Relaxed point defects in PdIn2O4 (P21/c)

Each is one defect in a periodic cell, named by the atoms that it adds and removes. Nearby atoms may have rearranged, and its site needn't be the most stable one. Unless it was free, the lattice is the bulk crystal's, which may come from another functional.

One O vacancy (In24O47Pd12, charge +2), relaxed in r2SCAN+rVV10:
83
Lattice="0 -10.7979 0 0.3049 -5.399 -9.6181 9.967 -5.399 -0.2279" pbc="T T T"
Pd 6.966 -10.79 -9.766
Pd 3.535 -16.169 -9.668
Pd 0.345 -10.879 -9.605
O 7.687 -14.452 -9.113
O 4.355 -9.057 -9.075
O 7.708 -9.032 -9.084
O 4.344 -14.442 -8.999
O 1.023 -9.09 -8.969
In 9.341 -13.275 -8.393
In 6.055 -13.256 -8.291
In 5.973 -7.868 -8.324
In 9.201 -18.532 -8.233
O 7.691 -11.821 -8.152
In 2.692 -7.915 -8.244
O 4.27 -17.22 -8.072
O 7.56 -17.185 -8.116
In 2.791 -13.165 -8.146
O 4.403 -11.787 -8.072
O 1.028 -11.925 -7.975
O 1.037 -6.442 -8.007
O 9.41 -14.536 -6.679
O 9.474 -9.155 -6.731
O 2.709 -14.558 -6.577
O 6.074 -14.502 -6.572
O 6.085 -9.113 -6.607
O 2.766 -9.136 -6.515
In 4.402 -15.961 -6.354
In 7.702 -15.929 -6.395
In 7.712 -10.552 -6.449
In 1.082 -10.551 -6.279
In 4.419 -10.552 -6.331
In 1.08 -5.246 -6.234
O 9.377 -17.16 -5.776
O 9.347 -11.75 -5.718
O 2.728 -11.757 -5.609
O 6.066 -11.743 -5.621
O 6.043 -6.327 -5.606
O 2.749 -6.35 -5.535
Pd 10.1 -13.492 -5.057
Pd 6.791 -8.084 -4.969
Pd 3.454 -13.506 -4.921
Pd 6.811 -13.484 -4.932
Pd 3.472 -8.102 -4.869
Pd 0.175 -13.499 -4.845
O 7.557 -15.238 -4.262
O 7.534 -9.833 -4.314
O 4.22 -15.231 -4.225
O 4.203 -9.861 -4.211
O 0.901 -4.435 -4.152
O 0.889 -9.841 -4.121
In 9.186 -16.453 -3.582
In 9.179 -10.983 -3.603
In 5.873 -11.034 -3.496
In 5.867 -5.626 -3.483
In 2.545 -11.057 -3.444
In 2.563 -5.601 -3.43
O 4.174 -12.479 -3.285
O 7.539 -12.449 -3.284
O 7.506 -7.07 -3.332
O 0.852 -12.474 -3.197
O 4.163 -7.063 -3.226
O 0.847 -7.011 -3.227
O 9.334 -15.181 -1.849
O 5.92 -9.763 -1.787
O 9.259 -9.811 -1.824
O 5.952 -4.357 -1.775
O 2.606 -9.772 -1.711
In 0.965 -8.35 -1.665
O 2.599 -4.372 -1.703
In 4.247 -13.736 -1.577
In 7.598 -13.733 -1.588
In 7.562 -8.337 -1.625
In 4.257 -8.319 -1.519
In 0.913 -2.949 -1.484
O 9.226 -7.13 -0.894
O 2.555 -12.531 -0.754
O 5.888 -12.545 -0.822
O 5.907 -7.141 -0.807
O 9.369 -12.729 -0.74
O 2.517 -7.216 -0.677
Pd 6.615 -10.788 -0.161
Pd 3.308 -5.411 -0.085
Pd 0.132 -10.783 -0.009

One O vacancy (In24O47Pd12, charge +1, atomic moments summing to 0.9 μB), loosely relaxed in r2SCAN+rVV10:
83
Lattice="0 -10.7979 0 0.3049 -5.399 -9.6181 9.967 -5.399 -0.2279" pbc="T T T"
Pd 3.575 -16.182 -9.683
Pd 0.418 -16.048 -9.593
Pd 0.341 -10.863 -9.598
O 7.697 -14.454 -9.095
O 4.352 -9.056 -9.056
O 7.681 -9.038 -9.094
O 4.365 -14.448 -9.014
O 1.039 -9.078 -8.953
In 9.361 -13.236 -8.416
In 9.241 -18.609 -8.291
In 6.052 -13.262 -8.294
In 5.981 -7.863 -8.317
In 2.768 -13.219 -8.19
In 2.689 -7.887 -8.237
O 4.295 -17.224 -8.066
O 7.602 -17.212 -8.124
O 4.376 -11.812 -8.069
O 7.678 -11.818 -8.149
O 1.027 -11.934 -7.977
O 1.051 -6.415 -7.981
O 9.416 -14.523 -6.693
O 9.455 -9.152 -6.704
O 2.721 -14.554 -6.565
O 6.074 -14.515 -6.578
O 6.083 -9.123 -6.606
O 2.767 -9.135 -6.516
In 7.716 -15.938 -6.418
In 7.713 -10.56 -6.44
In 4.399 -15.966 -6.349
In 1.076 -10.558 -6.287
In 4.41 -10.56 -6.346
In 1.078 -5.235 -6.234
O 9.377 -17.154 -5.752
O 9.348 -11.754 -5.703
O 2.724 -11.752 -5.591
O 6.057 -11.748 -5.626
O 6.047 -6.335 -5.621
O 2.747 -6.35 -5.522
Pd 10.105 -13.501 -5.05
Pd 6.789 -8.091 -4.97
Pd 3.457 -13.502 -4.914
Pd 6.805 -13.491 -4.944
Pd 3.476 -8.104 -4.872
Pd 0.167 -13.497 -4.831
O 7.551 -15.248 -4.289
O 7.539 -9.84 -4.313
O 4.213 -15.235 -4.218
O 4.214 -9.863 -4.223
O 0.887 -9.852 -4.135
O 0.901 -4.443 -4.148
In 9.183 -16.448 -3.56
In 9.186 -11.003 -3.588
In 5.873 -11.03 -3.495
In 5.87 -5.626 -3.492
In 2.545 -11.048 -3.444
In 2.553 -5.617 -3.413
O 4.177 -12.476 -3.28
O 7.524 -12.45 -3.3
O 7.499 -7.071 -3.336
O 0.857 -12.469 -3.192
O 4.173 -7.063 -3.232
O 0.849 -7.043 -3.199
O 9.262 -15.126 -1.886
O 5.942 -9.761 -1.786
O 9.268 -9.816 -1.829
O 5.935 -4.36 -1.783
O 2.635 -9.771 -1.727
O 2.589 -4.369 -1.697
In 4.237 -13.736 -1.567
In 7.579 -13.725 -1.6
In 0.95 -8.377 -1.597
In 7.584 -8.331 -1.612
In 4.267 -8.327 -1.53
In 0.899 -2.924 -1.462
O 9.216 -7.128 -0.91
O 9.331 -12.678 -0.77
O 2.564 -12.537 -0.752
O 5.885 -12.544 -0.823
O 5.907 -7.148 -0.809
O 2.532 -7.206 -0.697
Pd 6.635 -10.794 -0.156
Pd 6.65 -5.395 -0.155
Pd 3.303 -5.412 -0.078

One Pd vacancy (In24O48Pd11, charge -2), relaxed in r2SCAN+rVV10:
83
Lattice="0 -10.7979 0 0.3049 -5.399 -9.6181 9.967 -5.399 -0.2279" pbc="T T T"
Pd 6.961 -16.196 -9.743
Pd 0.313 -10.801 -9.589
O 7.72 -14.444 -9.078
O 4.398 -9.061 -9.086
O 7.688 -9.057 -9.102
O 1.171 -14.465 -8.972
O 4.435 -14.414 -8.945
O 1.089 -9.048 -8.93
In 9.415 -13.145 -8.515
In 9.389 -18.735 -8.424
In 6.048 -13.255 -8.307
In 6.053 -7.858 -8.286
In 2.77 -13.266 -8.236
O 7.678 -11.807 -8.168
In 2.794 -7.879 -8.21
O 7.716 -17.242 -8.127
O 4.343 -11.764 -8.064
O 1.024 -11.858 -7.967
O 1.181 -6.396 -8.019
O 4.428 -17.4 -7.924
O 9.432 -14.475 -6.741
O 9.428 -9.139 -6.689
O 6.109 -14.522 -6.577
O 6.093 -9.16 -6.594
O 2.784 -14.534 -6.501
O 2.782 -9.148 -6.498
In 4.422 -15.983 -6.434
In 7.746 -15.943 -6.435
In 7.725 -10.565 -6.446
In 1.066 -10.555 -6.291
In 4.396 -10.571 -6.324
In 1.114 -5.17 -6.284
O 9.387 -11.732 -5.752
O 9.37 -17.123 -5.674
O 6.054 -11.743 -5.626
O 6.074 -6.339 -5.603
O 2.725 -11.752 -5.535
O 2.741 -6.349 -5.507
Pd 6.798 -13.496 -4.954
Pd 6.8 -8.097 -4.972
Pd 3.48 -13.509 -4.876
Pd 0.154 -8.087 -4.853
Pd 0.152 -13.483 -4.823
Pd 3.478 -8.106 -4.847
O 4.228 -15.268 -4.252
O 7.523 -15.254 -4.323
O 7.545 -9.85 -4.301
O 4.211 -9.861 -4.174
O 0.891 -9.845 -4.192
O 0.907 -4.442 -4.164
In 9.203 -11.021 -3.602
In 9.177 -16.407 -3.492
In 5.873 -11.027 -3.482
In 5.852 -5.65 -3.491
In 2.517 -11.023 -3.414
O 7.49 -7.071 -3.35
In 2.565 -5.639 -3.407
O 7.506 -12.433 -3.333
O 0.848 -12.457 -3.197
O 4.17 -12.454 -3.238
O 4.166 -7.117 -3.186
O 0.85 -7.046 -3.201
O 9.171 -14.989 -2.003
O 9.256 -9.827 -1.863
O 5.919 -9.786 -1.76
O 5.882 -4.35 -1.8
O 2.451 -9.797 -1.68
O 2.607 -4.335 -1.732
In 7.545 -13.735 -1.641
In 7.549 -8.337 -1.62
In 4.208 -13.655 -1.503
In 0.836 -8.314 -1.488
In 0.862 -2.926 -1.462
In 4.183 -8.447 -1.412
O 9.162 -7.178 -0.983
O 5.878 -7.148 -0.85
O 5.91 -12.535 -0.826
O 9.199 -12.531 -0.841
O 2.542 -7.145 -0.77
O 2.461 -1.727 -0.728
Pd 6.636 -5.397 -0.185
Pd 3.318 -5.392 -0.111
Pd 1.662 -10.796 -0.041

One In vacancy (In23O48Pd12, charge -3), loosely relaxed in r2SCAN+rVV10:
83
Lattice="0 -10.7979 0 0.3049 -5.399 -9.6181 9.967 -5.399 -0.2279" pbc="T T T"
Pd 6.945 -16.203 -9.762
Pd 10.243 -16.237 -9.809
O 4.399 -14.484 -9.068
O 7.697 -14.449 -9.084
O 7.691 -9.074 -9.11
O 1.068 -14.467 -9.023
O 1.06 -9.1 -8.987
O 4.356 -9.046 -9.028
In 9.385 -13.241 -8.4
In 9.389 -18.751 -8.328
In 6.021 -13.275 -8.302
In 6.025 -7.887 -8.299
O 7.665 -17.253 -8.154
In 2.703 -13.329 -8.219
In 2.642 -7.806 -8.224
O 4.357 -17.244 -8.12
O 4.349 -11.85 -8.051
O 7.649 -11.837 -8.139
O 0.996 -6.471 -8.063
O 1.036 -11.863 -7.969
O 9.404 -14.513 -6.683
O 6.086 -14.532 -6.601
O 6.118 -9.155 -6.6
O 9.295 -9.029 -6.586
In 7.714 -15.961 -6.465
O 2.909 -14.405 -6.482
O 2.807 -9.136 -6.549
In 4.297 -15.979 -6.406
In 4.437 -10.563 -6.352
In 7.854 -10.556 -6.417
In 1.097 -10.54 -6.299
O 9.38 -17.117 -5.753
O 6.026 -6.34 -5.682
O 6.101 -11.721 -5.624
O 2.758 -6.437 -5.614
O 2.758 -11.7 -5.544
O 9.318 -11.739 -5.544
Pd 6.802 -13.493 -4.966
Pd 10.117 -13.465 -5.033
Pd 6.777 -8.085 -4.967
Pd 3.545 -13.438 -4.884
Pd 3.512 -8.099 -4.894
Pd 0.152 -13.47 -4.794
O 7.524 -15.262 -4.322
O 4.233 -15.221 -4.257
O 4.251 -9.861 -4.19
O 0.919 -9.839 -4.184
O 7.514 -9.801 -4.23
In 2.449 -5.55 -3.682
O 0.822 -4.21 -3.686
In 9.197 -16.413 -3.61
In 9.182 -11.007 -3.558
In 5.883 -11.028 -3.481
In 5.831 -5.624 -3.538
In 2.551 -11.024 -3.429
O 7.482 -12.476 -3.296
O 4.145 -7.018 -3.257
O 7.473 -7.037 -3.329
O 0.868 -12.392 -3.174
O 4.211 -12.433 -3.202
O 0.866 -7.052 -3.16
O 9.252 -15.155 -1.902
O 5.916 -9.755 -1.768
O 9.138 -9.84 -1.771
O 5.94 -4.377 -1.801
O 2.61 -9.751 -1.734
O 2.687 -4.453 -1.745
In 7.57 -13.745 -1.601
In 4.228 -8.308 -1.571
In 7.563 -8.331 -1.623
In 0.928 -3.072 -1.599
In 4.234 -13.751 -1.535
In 0.916 -8.312 -1.465
O 9.253 -7.204 -0.969
O 5.897 -12.566 -0.805
O 9.193 -12.585 -0.845
O 5.894 -7.165 -0.817
O 2.551 -1.792 -0.793
O 2.582 -7.18 -0.691
Pd 6.642 -5.415 -0.159
Pd 3.321 -10.825 -0.127
Pd 3.34 -5.425 -0.077
Pd 0.026 -0.048 -0.04

One In vacancy (In23O48Pd12, charge -2, atomic moments summing to 1 μB), loosely relaxed in r2SCAN+rVV10:
83
Lattice="0 -10.7979 0 0.3049 -5.399 -9.6181 9.967 -5.399 -0.2279" pbc="T T T"
Pd 6.951 -16.202 -9.761
Pd 10.244 -16.237 -9.811
O 4.397 -14.482 -9.068
O 7.697 -14.449 -9.08
O 7.69 -9.075 -9.096
O 1.066 -14.466 -9.018
O 1.062 -9.103 -8.982
O 4.351 -9.044 -9.024
In 9.382 -13.251 -8.411
In 9.388 -18.756 -8.334
In 6.019 -13.273 -8.308
In 6.02 -7.877 -8.302
O 7.673 -17.256 -8.15
In 2.706 -13.33 -8.224
In 2.64 -7.805 -8.225
O 4.35 -17.239 -8.115
O 4.345 -11.845 -8.055
O 7.65 -11.836 -8.139
O 1.031 -11.872 -7.973
O 0.984 -6.474 -8.048
O 9.423 -14.516 -6.679
O 6.098 -14.522 -6.598
O 6.114 -9.141 -6.597
O 9.312 -9.054 -6.581
In 7.719 -15.962 -6.466
O 2.914 -14.402 -6.478
O 2.803 -9.13 -6.541
In 4.299 -15.981 -6.404
In 4.43 -10.556 -6.362
In 7.829 -10.543 -6.441
In 1.104 -10.552 -6.314
O 9.388 -17.125 -5.74
O 6.034 -6.339 -5.672
O 6.091 -11.715 -5.624
O 2.749 -6.436 -5.593
O 9.197 -11.85 -5.518
O 2.758 -11.704 -5.537
Pd 6.804 -13.479 -4.97
Pd 6.787 -8.085 -4.971
Pd 3.546 -13.439 -4.881
Pd 3.518 -8.093 -4.891
Pd 0.153 -13.488 -4.801
Pd 0.18 -8.068 -4.819
O 4.243 -15.217 -4.263
O 7.538 -15.246 -4.328
O 7.526 -9.81 -4.253
O 4.252 -9.856 -4.198
O 0.927 -9.822 -4.198
In 2.463 -5.547 -3.657
O 0.805 -4.239 -3.722
In 9.202 -16.413 -3.603
In 5.879 -11.018 -3.479
In 9.168 -11.016 -3.528
In 5.842 -5.62 -3.533
In 2.557 -11.022 -3.425
O 7.469 -12.477 -3.293
O 4.155 -7.016 -3.258
O 7.484 -7.041 -3.338
O 0.868 -12.403 -3.191
O 4.211 -12.435 -3.204
O 0.857 -7.052 -3.172
O 9.261 -15.155 -1.902
O 5.924 -9.752 -1.768
O 9.146 -9.826 -1.769
O 2.679 -4.441 -1.751
O 5.941 -4.374 -1.8
O 2.609 -9.749 -1.736
In 7.57 -13.748 -1.594
In 4.231 -8.306 -1.569
In 7.563 -8.321 -1.618
In 0.928 -3.06 -1.589
In 4.236 -13.744 -1.527
In 0.921 -8.308 -1.458
O 9.257 -7.197 -0.969
O 9.194 -12.58 -0.86
O 5.901 -12.563 -0.802
O 5.896 -7.159 -0.821
O 2.547 -1.785 -0.793
O 2.584 -7.174 -0.7
Pd 6.643 -5.413 -0.157
Pd 3.317 -10.822 -0.125
Pd 3.335 -5.419 -0.08
Pd 0.027 -0.046 -0.031

One interstitial O atom (In24O49Pd12, charge -2), loosely relaxed in r2SCAN+rVV10:
85
Lattice="0 -10.7979 0 0.3049 -5.399 -9.6181 9.967 -5.399 -0.2279" pbc="T T T"
Pd 3.568 -16.267 -9.634
O 7.752 -14.498 -9.098
O 4.516 -9.093 -9.126
O 7.63 -9.089 -9.121
O 0.886 -9.043 -9.051
O 4.321 -14.513 -8.979
O 1.107 -14.488 -8.928
In 9.293 -18.836 -8.421
In 9.35 -13.231 -8.368
In 6.067 -13.391 -8.33
In 5.999 -7.847 -8.29
In 2.702 -8.206 -8.217
O 7.639 -17.273 -8.136
In 2.677 -13.033 -8.147
O 4.592 -11.943 -8.131
O 7.672 -11.863 -8.139
O 4.259 -17.324 -8.017
O 0.717 -11.963 -7.985
O 1.057 -6.48 -7.986
O 2.643 -10.489 -7.805
O 9.414 -14.531 -6.666
O 6.117 -14.585 -6.586
O 9.369 -9.192 -6.646
O 6.057 -9.148 -6.598
O 2.764 -14.48 -6.524
In 4.38 -15.956 -6.38
In 7.763 -16 -6.429
In 1.117 -10.557 -6.352
In 7.662 -10.618 -6.422
In 4.282 -10.537 -6.432
In 1.096 -5.172 -6.304
O 2.758 -8.836 -6.197
O 9.4 -17.13 -5.663
O 9.37 -11.767 -5.728
O 5.98 -11.749 -5.609
O 6.058 -6.351 -5.642
O 2.709 -11.792 -5.489
O 2.74 -6.239 -5.455
Pd 6.781 -13.502 -4.969
Pd 6.787 -8.11 -4.978
Pd 10.115 -8.108 -5.042
Pd 3.482 -13.504 -4.854
Pd 0.159 -8.107 -4.799
Pd 3.528 -7.956 -4.708
O 7.569 -15.239 -4.29
O 7.534 -9.86 -4.305
O 4.274 -15.233 -4.206
O 4.229 -9.81 -4.193
O 0.882 -4.456 -4.151
O 0.89 -9.85 -4.13
In 9.216 -16.446 -3.556
In 9.194 -11.052 -3.605
In 5.843 -11.019 -3.519
In 5.897 -5.631 -3.509
In 2.557 -10.988 -3.44
O 7.525 -7.08 -3.354
In 2.565 -5.597 -3.394
O 7.485 -12.457 -3.348
O 0.888 -12.478 -3.181
O 4.174 -12.45 -3.223
O 0.865 -7.063 -3.149
O 4.257 -6.954 -3.056
O 9.274 -15.179 -1.85
O 9.243 -9.79 -1.904
O 5.945 -9.794 -1.778
O 5.966 -4.381 -1.801
In 7.561 -13.757 -1.658
O 2.613 -9.802 -1.678
O 2.616 -4.361 -1.712
In 4.256 -13.73 -1.553
In 7.59 -8.366 -1.647
In 4.248 -8.363 -1.471
In 0.913 -2.94 -1.474
In 0.946 -8.343 -1.433
O 9.201 -7.121 -0.962
O 9.19 -12.614 -0.928
O 5.915 -12.553 -0.839
O 5.969 -7.232 -0.813
O 2.578 -7.175 -0.702
O 2.563 -1.841 -0.663
Pd 6.665 -10.83 -0.158
Pd 9.859 -10.847 -0.239
Pd 3.494 -5.462 -0.169
Pd 6.641 -5.45 -0.161
Pd 0.041 -0.026 -0.001

One interstitial O atom (In24O49Pd12, charge -1, atomic moments summing to 0.9 μB), loosely relaxed in r2SCAN+rVV10:
85
Lattice="0 -10.7979 0 0.3049 -5.399 -9.6181 9.967 -5.399 -0.2279" pbc="T T T"
Pd 3.582 -16.271 -9.656
Pd 3.762 -10.859 -9.688
O 4.537 -9.079 -9.157
O 7.74 -14.482 -9.114
O 7.663 -9.081 -9.112
O 4.342 -14.53 -8.996
O 0.895 -9.032 -9.042
O 1.092 -14.49 -8.945
In 9.32 -18.781 -8.399
In 9.344 -13.233 -8.371
In 6.067 -13.383 -8.323
In 6.025 -7.848 -8.298
In 2.701 -13.21 -8.173
In 2.704 -8.113 -8.222
O 7.662 -17.258 -8.14
O 4.526 -11.975 -8.089
O 7.658 -11.86 -8.133
O 4.273 -17.32 -8.027
O 0.852 -11.952 -7.997
O 1.051 -6.472 -7.984
O 2.768 -10.322 -7.898
O 9.42 -14.537 -6.673
O 9.387 -9.186 -6.653
O 6.103 -14.584 -6.584
O 6.05 -9.145 -6.6
O 2.76 -14.531 -6.503
In 4.386 -15.981 -6.36
In 7.759 -15.994 -6.424
In 1.118 -10.558 -6.375
In 7.674 -10.604 -6.42
In 4.309 -10.535 -6.403
In 1.08 -5.201 -6.275
O 2.64 -8.853 -6.209
O 9.406 -17.141 -5.695
O 9.361 -11.768 -5.71
O 5.993 -11.747 -5.609
O 6.054 -6.355 -5.638
O 2.71 -11.762 -5.529
O 2.738 -6.265 -5.44
Pd 6.782 -13.504 -4.968
Pd 10.117 -13.513 -5.023
Pd 6.782 -8.111 -4.974
Pd 3.474 -13.497 -4.872
Pd 0.152 -2.711 -4.815
Pd 3.486 -7.994 -4.72
O 7.562 -15.245 -4.295
O 7.533 -9.858 -4.304
O 4.25 -15.218 -4.186
O 4.215 -9.819 -4.201
O 0.879 -9.858 -4.134
O 0.88 -4.455 -4.123
In 9.21 -16.449 -3.566
In 9.183 -11.057 -3.587
In 5.848 -11.022 -3.517
In 5.891 -5.627 -3.508
In 2.538 -10.997 -3.447
O 7.516 -7.079 -3.353
In 2.554 -5.6 -3.38
O 7.482 -12.466 -3.34
O 0.883 -12.482 -3.183
O 4.165 -12.446 -3.245
O 0.864 -7.068 -3.146
O 4.242 -6.977 -3.092
O 9.267 -15.184 -1.853
O 9.235 -9.791 -1.888
O 5.946 -9.788 -1.783
O 5.952 -4.392 -1.79
O 2.608 -9.797 -1.684
O 2.636 -4.398 -1.653
In 7.567 -13.76 -1.644
In 4.262 -13.718 -1.572
In 7.578 -8.347 -1.641
In 4.251 -8.383 -1.499
In 0.902 -2.944 -1.475
In 0.936 -8.345 -1.444
O 9.196 -7.124 -0.952
O 9.204 -12.604 -0.914
O 5.922 -12.551 -0.839
O 5.925 -7.204 -0.807
O 2.594 -7.172 -0.679
O 2.562 -1.835 -0.689
Pd 6.671 -10.823 -0.164
Pd 9.891 -10.838 -0.238
Pd 6.642 -5.439 -0.152
Pd 0.029 -0.027 -0.004

One interstitial Pd atom (In24O48Pd13, charge +2), loosely relaxed in r2SCAN+rVV10:
85
Lattice="0 -10.7979 0 0.3049 -5.399 -9.6181 9.967 -5.399 -0.2279" pbc="T T T"
Pd 10.153 -16.127 -9.837
O 4.717 -14.622 -9.168
O 7.751 -14.463 -9.084
O 4.351 -9.072 -9.091
O 7.67 -9.051 -9.116
O 0.939 -14.441 -8.991
O 1.028 -9.014 -8.962
In 2.869 -14.037 -8.524
In 9.286 -18.663 -8.368
In 9.364 -13.232 -8.362
In 6.121 -13.274 -8.263
In 6.012 -7.891 -8.344
In 2.688 -7.895 -8.231
O 4.341 -17.3 -8.053
O 7.608 -17.239 -8.11
O 7.694 -11.806 -8.148
O 4.541 -11.706 -8.107
O 1.043 -6.411 -8.003
Pd 2.542 -11.686 -7.784
O 0.575 -11.541 -7.849
O 9.421 -9.112 -6.667
O 6.05 -14.547 -6.571
O 9.309 -14.432 -6.597
O 6.11 -9.093 -6.595
O 2.805 -14.639 -6.534
O 2.744 -9.127 -6.473
In 7.705 -15.964 -6.41
In 7.727 -10.545 -6.441
In 4.429 -16.062 -6.295
In 1.055 -5.192 -6.262
In 4.489 -10.451 -6.247
In 0.953 -10.375 -6.031
O 2.699 -11.77 -5.654
O 9.361 -11.737 -5.711
O 9.352 -17.088 -5.585
O 6.047 -11.748 -5.644
O 6.07 -6.349 -5.576
O 2.718 -6.377 -5.544
Pd 6.783 -13.502 -4.95
Pd 10.074 -13.439 -4.961
Pd 3.461 -13.502 -4.942
Pd 6.804 -8.094 -4.943
Pd 0.16 -13.47 -4.809
Pd 3.454 -8.095 -4.85
O 7.536 -15.231 -4.263
O 7.524 -9.861 -4.33
O 4.21 -15.214 -4.204
O 0.905 -4.426 -4.175
O 4.176 -9.859 -4.134
O 0.886 -9.775 -3.943
In 9.179 -10.984 -3.593
In 9.147 -16.451 -3.48
In 5.89 -11.069 -3.486
In 5.88 -5.614 -3.479
In 2.542 -5.608 -3.448
O 4.152 -12.471 -3.301
O 7.529 -12.465 -3.338
In 2.528 -11.056 -3.322
O 7.481 -7.078 -3.301
O 4.182 -7.033 -3.259
O 0.874 -12.459 -3.178
O 0.861 -6.994 -3.148
O 9.274 -9.744 -1.901
O 9.222 -15.143 -1.83
O 6.016 -9.792 -1.816
O 5.91 -4.374 -1.767
In 4.354 -8.387 -1.659
O 2.605 -4.414 -1.701
In 4.246 -13.744 -1.6
In 7.555 -13.711 -1.621
O 2.658 -9.781 -1.639
In 7.591 -8.325 -1.593
In 0.892 -8.303 -1.513
In 0.921 -2.939 -1.476
O 5.874 -12.533 -0.854
O 9.201 -12.527 -0.863
O 9.233 -7.14 -0.925
O 2.574 -12.568 -0.772
O 5.91 -7.163 -0.793
O 2.688 -7.274 -0.716
Pd 6.671 -10.808 -0.153
Pd 3.461 -5.457 -0.177
Pd 6.646 -5.404 -0.156
Pd 9.93 -5.401 -0.24
Pd 3.443 -10.901 -0.119

One interstitial Pd atom (In24O48Pd13, charge +1, atomic moments summing to 1 μB), loosely relaxed in r2SCAN+rVV10:
85
Lattice="0 -10.7979 0 0.3049 -5.399 -9.6181 9.967 -5.399 -0.2279" pbc="T T T"
Pd 6.972 -16.213 -9.763
O 4.686 -14.611 -9.165
O 7.748 -14.461 -9.088
O 4.357 -9.091 -9.077
O 7.671 -9.062 -9.105
O 0.98 -14.44 -8.984
O 1.015 -9.013 -8.971
In 2.896 -13.902 -8.484
In 9.295 -18.677 -8.384
In 9.366 -13.238 -8.354
In 6.113 -13.275 -8.277
In 6.004 -7.903 -8.328
O 7.694 -11.813 -8.153
In 2.689 -7.912 -8.228
O 7.585 -17.256 -8.107
O 4.487 -11.784 -8.114
O 4.334 -17.302 -8.049
O 1.047 -6.42 -7.996
Pd 2.419 -11.585 -7.82
O 0.419 -11.496 -7.846
O 9.422 -9.112 -6.668
O 6.07 -14.553 -6.583
O 9.318 -14.439 -6.59
O 6.08 -9.121 -6.59
O 2.82 -14.625 -6.524
In 7.722 -10.544 -6.453
O 2.747 -9.121 -6.463
In 7.721 -15.976 -6.417
In 4.432 -16.053 -6.307
In 4.447 -10.521 -6.266
In 1.075 -5.177 -6.275
In 0.957 -10.397 -5.999
O 6.055 -11.759 -5.653
O 9.367 -11.732 -5.731
O 9.345 -17.092 -5.552
O 6.074 -6.354 -5.589
O 2.7 -11.721 -5.488
O 2.721 -6.376 -5.546
Pd 6.791 -13.509 -4.958
Pd 10.073 -13.435 -4.964
Pd 6.799 -8.104 -4.953
Pd 3.476 -13.499 -4.902
Pd 3.479 -8.092 -4.858
Pd 0.165 -13.472 -4.802
O 7.545 -15.237 -4.266
O 7.529 -9.866 -4.341
O 4.232 -15.234 -4.224
O 0.918 -4.433 -4.189
O 4.218 -9.835 -4.125
O 0.874 -9.756 -3.92
In 9.189 -10.986 -3.611
In 9.152 -16.452 -3.46
In 5.898 -11.066 -3.499
In 2.557 -5.616 -3.45
In 5.888 -5.617 -3.485
O 4.183 -12.474 -3.269
O 7.532 -12.466 -3.345
In 2.546 -11.05 -3.334
O 7.485 -7.085 -3.309
O 4.206 -7.035 -3.269
O 0.871 -12.46 -3.164
O 0.863 -6.993 -3.152
O 9.273 -9.722 -1.943
O 9.229 -15.142 -1.814
O 6.024 -9.802 -1.814
O 5.928 -4.367 -1.778
In 4.354 -8.404 -1.672
O 2.621 -4.389 -1.734
In 4.252 -13.743 -1.576
In 7.558 -13.71 -1.623
O 2.653 -9.797 -1.645
In 7.596 -8.328 -1.596
In 0.908 -8.308 -1.513
In 0.93 -2.94 -1.473
O 9.196 -12.536 -0.882
O 9.233 -7.133 -0.921
O 5.883 -12.545 -0.834
O 2.702 -7.266 -0.794
O 5.917 -7.169 -0.81
O 2.575 -1.777 -0.746
Pd 9.794 -10.713 -0.239
Pd 3.468 -5.469 -0.213
Pd 6.656 -5.409 -0.167
Pd 9.95 -5.399 -0.23
Pd 3.416 -10.891 -0.1

One interstitial In atom (In25O48Pd12, charge +3), loosely relaxed in r2SCAN+rVV10:
85
Lattice="0 -10.7979 0 0.3049 -5.399 -9.6181 9.967 -5.399 -0.2279" pbc="T T T"
Pd 3.676 -16.256 -9.687
Pd 3.717 -10.859 -9.693
Pd 0.327 -5.467 -9.603
O 7.867 -14.569 -9.118
O 4.407 -14.473 -9.081
O 7.661 -9.065 -9.144
O 1.151 -14.537 -8.995
O 4.385 -9.108 -9.038
O 0.986 -9.18 -8.939
Pd 9.387 -15.861 -8.704
In 9.41 -18.837 -8.529
In 6.022 -13.3 -8.283
In 6.044 -7.888 -8.348
O 7.805 -17.162 -8.193
In 2.739 -13.347 -8.23
In 9.352 -13.05 -8.159
In 2.729 -7.934 -8.212
O 4.385 -17.291 -8.067
O 4.329 -11.871 -8.058
O 7.599 -11.837 -8.142
O 0.94 -11.823 -8.003
O 1.136 -6.456 -8.014
O 9.421 -9.124 -6.718
O 6.122 -14.564 -6.612
O 6.074 -9.106 -6.619
O 2.826 -14.546 -6.524
O 9.458 -14.466 -6.54
In 7.7 -10.524 -6.471
O 2.76 -9.158 -6.496
In 4.431 -16.004 -6.369
In 4.415 -10.577 -6.354
In 1.13 -5.138 -6.351
In 7.728 -15.974 -6.301
In 1.116 -10.557 -6.176
O 9.403 -11.789 -5.9
O 6.063 -11.758 -5.669
O 9.419 -17.087 -5.638
O 2.734 -11.757 -5.556
O 2.754 -6.371 -5.588
O 6.075 -6.351 -5.623
Pd 6.802 -13.494 -4.974
Pd 6.795 -8.104 -4.978
Pd 0.17 -13.491 -4.851
Pd 3.498 -13.508 -4.893
Pd 3.486 -8.112 -4.879
Pd 0.183 -8.035 -4.73
O 7.516 -9.858 -4.344
O 0.908 -4.467 -4.275
O 4.255 -15.241 -4.221
O 7.537 -15.221 -4.211
O 4.226 -9.866 -4.227
O 0.896 -9.736 -3.871
In 9.177 -10.997 -3.735
In 9.172 -16.473 -3.542
In 5.869 -11.061 -3.525
In 5.873 -5.658 -3.482
In 2.577 -5.596 -3.536
O 7.53 -12.447 -3.37
In 2.586 -11.063 -3.423
O 4.191 -12.502 -3.251
O 7.503 -7.099 -3.326
O 0.879 -12.464 -3.2
O 4.175 -7.062 -3.232
O 0.895 -6.945 -3.054
O 9.383 -9.766 -2.004
O 9.162 -15.312 -1.798
O 5.955 -9.786 -1.823
O 5.894 -4.4 -1.773
In 7.565 -13.771 -1.705
O 2.711 -9.833 -1.696
In 0.929 -8.641 -1.677
In 7.622 -8.395 -1.66
O 2.479 -4.477 -1.67
In 4.23 -13.777 -1.561
In 4.278 -8.349 -1.563
In 0.871 -2.802 -1.442
O 9.324 -12.716 -0.993
O 5.9 -12.581 -0.857
O 5.953 -7.247 -0.76
O 9.172 -7.205 -0.765
O 2.449 -7.162 -0.708
In 0.761 -5.735 -0.702
O 2.596 -1.825 -0.706
Pd 6.573 -10.824 -0.205
Pd 6.627 -5.438 -0.166
